Relaxed structures: Fm-3m Pt(111) on P42/mnm IrO2(110)

12 cells of Pt(111) on 4 of IrO2(110), with [3-2-1] along [1-11]; the film is strained by +4.3% and −4.9% in the plane and +0.3% along its normal. The learned potential PET-MAD placed the film on the substrate, for up to three pairs of terminations. DFT then relaxed up to 6 Å on each side of the interface, with the rest of the substrate held and the rest of the film rigid, and the same atoms of each slab alone.

The interface (Ir32O64Pt72), relaxed in r2SCAN+rVV10:
168
Lattice="3.1588 6.3217 0 -9.4765 6.3217 0 0 0 38.4" pbc="T T F"
O 0 0.018 6.7
O -6.318 6.34 6.7
O -3.159 6.34 6.7
O 0 6.34 6.7
O -1.579 1.975 7.813
O -4.738 4.38 7.808
O -1.579 4.38 7.808
O 1.58 4.38 7.808
Ir -7.897 6.339 7.848
Ir -4.738 6.339 7.848
Ir -1.579 6.339 7.848
Ir 1.58 6.339 7.848
O -7.897 8.297 7.813
O -4.738 8.297 7.813
O -1.579 8.297 7.813
O -4.738 10.702 7.808
Ir -3.159 3.179 7.933
Ir 0 3.179 7.933
Ir -6.318 9.5 7.933
Ir -3.159 9.5 7.933
O -0.001 0.012 9.099
O -6.318 6.334 9.099
O -3.16 6.334 9.099
O -0.001 6.334 9.099
O -3.159 3.142 9.85
O -0.001 3.142 9.85
O -6.318 9.464 9.85
O -3.159 9.464 9.85
O -1.58 1.211 11.045
Ir -1.58 3.159 11.048
Ir 1.579 3.159 11.048
O -4.738 5.105 11.037
O -1.579 5.105 11.037
O 1.58 5.105 11.037
Ir -6.317 6.32 11.043
Ir -3.159 6.32 11.043
Ir 0 6.32 11.043
Ir 3.159 6.32 11.043
O -7.898 7.533 11.045
O -4.739 7.533 11.045
O -1.58 7.533 11.045
Ir -4.739 9.48 11.048
Ir -1.58 9.48 11.048
O -4.738 11.427 11.037
O -3.159 3.161 12.268
O 0 3.161 12.268
O -6.318 9.483 12.268
O -3.159 9.483 12.268
O 0 0 13.011
O -6.318 6.322 13.011
O -3.159 6.322 13.011
O 0 6.322 13.011
O -1.585 1.951 14.22
Ir -3.165 3.161 14.216
Ir 0.002 3.157 14.196
O -4.738 4.37 14.229
O -1.58 4.369 14.222
O 1.582 4.366 14.205
Ir -7.891 6.317 14.239
Ir -4.738 6.319 14.245
Ir -1.582 6.321 14.242
Ir 1.577 6.32 14.235
O -7.896 8.27 14.205
O -4.738 8.269 14.225
O -1.582 8.27 14.227
Ir -6.316 9.48 14.201
Ir -3.154 9.477 14.223
O -4.731 10.687 14.225
O -0.007 6.305 15.441
O -6.306 6.324 15.454
O -3.164 6.329 15.492
O -6.314 12.636 15.464
O 0.012 3.146 16.112
O -6.316 9.474 16.124
O -3.181 3.174 16.161
O -3.142 9.457 16.175
O -1.57 1.215 17.339
Ir -1.556 3.156 17.3
Ir -7.892 9.47 17.302
Ir -4.756 9.462 17.333
O -1.544 5.104 17.445
O 1.57 5.102 17.369
O -7.889 7.517 17.383
Ir -1.58 9.475 17.413
O -4.75 11.408 17.369
O -4.746 5.1 17.524
Ir -6.335 6.293 17.504
Ir -3.145 6.304 17.546
Ir 0.019 6.33 17.473
O -4.758 7.513 17.502
O -1.565 7.524 17.489
Ir -6.321 12.634 17.478
O 0.042 3.055 18.541
O -3.051 3.168 18.524
O -3.256 9.456 18.558
O -6.365 9.567 18.561
Pt -0.055 1.326 20.037
Pt -6.833 6.13 20.049
Pt 0.436 6.57 20.023
Pt -6.511 11.388 20.059
Pt -2.15 5.597 20.208
Pt -4.294 7.168 20.346
Pt -2.471 2.901 20.436
Pt 0.138 4.008 20.363
Pt -6.725 8.714 20.402
Pt -3.943 9.825 20.445
Pt -4.629 4.572 20.517
Pt -1.731 8.152 20.547
Pt 2.326 6.404 22.329
Pt -0.329 5.355 22.544
Pt -7.706 7.495 22.494
Pt -4.832 11.194 22.503
Pt -0.575 2.693 22.561
Pt -5.041 8.555 22.619
Pt -7.452 10.133 22.553
Pt -2.925 4.306 22.715
Pt -5.41 5.929 22.681
Pt -2.715 6.93 22.735
Pt 0.007 7.956 22.682
Pt -2.402 9.589 22.772
Pt -1.514 1.492 24.814
Pt 1.35 5.207 24.79
Pt -8.703 6.262 24.78
Pt -5.822 9.959 24.844
Pt 1.058 2.571 24.853
Pt -3.934 3.069 24.93
Pt -1.271 4.13 24.874
Pt -6.386 4.69 24.889
Pt -3.703 5.71 24.899
Pt -1.013 6.756 24.868
Pt -6.102 7.329 24.851
Pt -3.464 8.36 24.915
Pt 0.066 1.341 27.103
Pt -2.303 2.922 27.103
Pt 0.329 3.975 27.103
Pt -4.672 4.502 27.103
Pt -2.04 5.556 27.103
Pt -7.041 6.082 27.103
Pt 0.592 6.609 27.103
Pt -4.409 7.136 27.103
Pt -1.777 8.19 27.103
Pt -6.778 8.716 27.103
Pt -4.146 9.77 27.103
Pt -6.515 11.351 27.103
Pt -0.651 2.743 29.352
Pt -3.02 4.324 29.352
Pt -0.387 5.377 29.352
Pt -5.389 5.904 29.352
Pt 2.245 6.431 29.352
Pt -2.756 6.958 29.352
Pt -7.758 7.485 29.352
Pt -0.124 8.012 29.352
Pt -5.126 8.538 29.352
Pt -2.493 9.592 29.352
Pt -7.495 10.119 29.352
Pt -4.862 11.172 29.352
Pt -1.621 1.513 31.644
Pt 1.012 2.567 31.644
Pt -3.99 3.094 31.644
Pt -1.357 4.147 31.644
Pt -6.359 4.674 31.644
Pt 1.275 5.201 31.644
Pt -3.727 5.728 31.644
Pt -8.728 6.255 31.644
Pt -1.094 6.781 31.644
Pt -6.096 7.308 31.644
Pt -3.463 8.362 31.644
Pt -5.832 9.942 31.644

The strained slab of Fm-3m Pt(111) alone (Pt72), relaxed in r2SCAN+rVV10:
72
Lattice="3.1588 6.3217 0 -9.4765 6.3217 0 0 0 25.6" pbc="T T F"
Pt 0.137 1.329 7.181
Pt -2.234 2.91 7.181
Pt 0.397 3.963 7.181
Pt -4.605 4.49 7.181
Pt -1.972 5.544 7.18
Pt -6.973 6.07 7.18
Pt 0.662 6.597 7.18
Pt -4.338 7.124 7.181
Pt -1.703 8.177 7.182
Pt -6.707 8.704 7.182
Pt -4.078 9.758 7.182
Pt -6.448 11.339 7.18
Pt -0.601 2.733 9.456
Pt -2.972 4.314 9.456
Pt -0.34 5.367 9.456
Pt -5.341 5.894 9.456
Pt 2.293 6.421 9.456
Pt -2.707 6.948 9.456
Pt -7.708 7.474 9.456
Pt -0.074 8.001 9.457
Pt -5.075 8.528 9.457
Pt -2.444 9.582 9.456
Pt -7.447 10.108 9.456
Pt -4.815 11.162 9.456
Pt -1.598 1.503 11.692
Pt 1.034 2.557 11.692
Pt -3.968 3.084 11.692
Pt -1.336 4.137 11.692
Pt -6.337 4.664 11.691
Pt 1.296 5.191 11.692
Pt -3.705 5.718 11.691
Pt -8.706 6.244 11.691
Pt -1.073 6.771 11.692
Pt -6.074 7.298 11.692
Pt -3.441 8.352 11.691
Pt -5.811 9.932 11.692
Pt 0.045 1.328 13.924
Pt -2.324 2.908 13.924
Pt 0.308 3.962 13.924
Pt -4.694 4.489 13.924
Pt -2.061 5.542 13.924
Pt -7.063 6.069 13.924
Pt 0.571 6.596 13.924
Pt -4.43 7.123 13.924
Pt -1.798 8.177 13.924
Pt -6.799 8.703 13.924
Pt -4.167 9.757 13.924
Pt -6.536 11.337 13.924
Pt -0.672 2.73 16.174
Pt -3.041 4.311 16.174
Pt -0.409 5.364 16.174
Pt -5.41 5.891 16.174
Pt 2.224 6.418 16.174
Pt -2.778 6.945 16.174
Pt -7.779 7.471 16.174
Pt -0.145 7.998 16.174
Pt -5.147 8.525 16.174
Pt -2.515 9.579 16.174
Pt -7.516 10.106 16.174
Pt -4.884 11.159 16.174
Pt -1.642 1.5 18.465
Pt 0.99 2.554 18.465
Pt -4.011 3.08 18.465
Pt -1.379 4.134 18.465
Pt -6.38 4.661 18.465
Pt 1.254 5.188 18.465
Pt -3.748 5.715 18.465
Pt -8.749 6.241 18.465
Pt -1.115 6.768 18.465
Pt -6.117 7.295 18.465
Pt -3.485 8.348 18.465
Pt -5.854 9.929 18.465
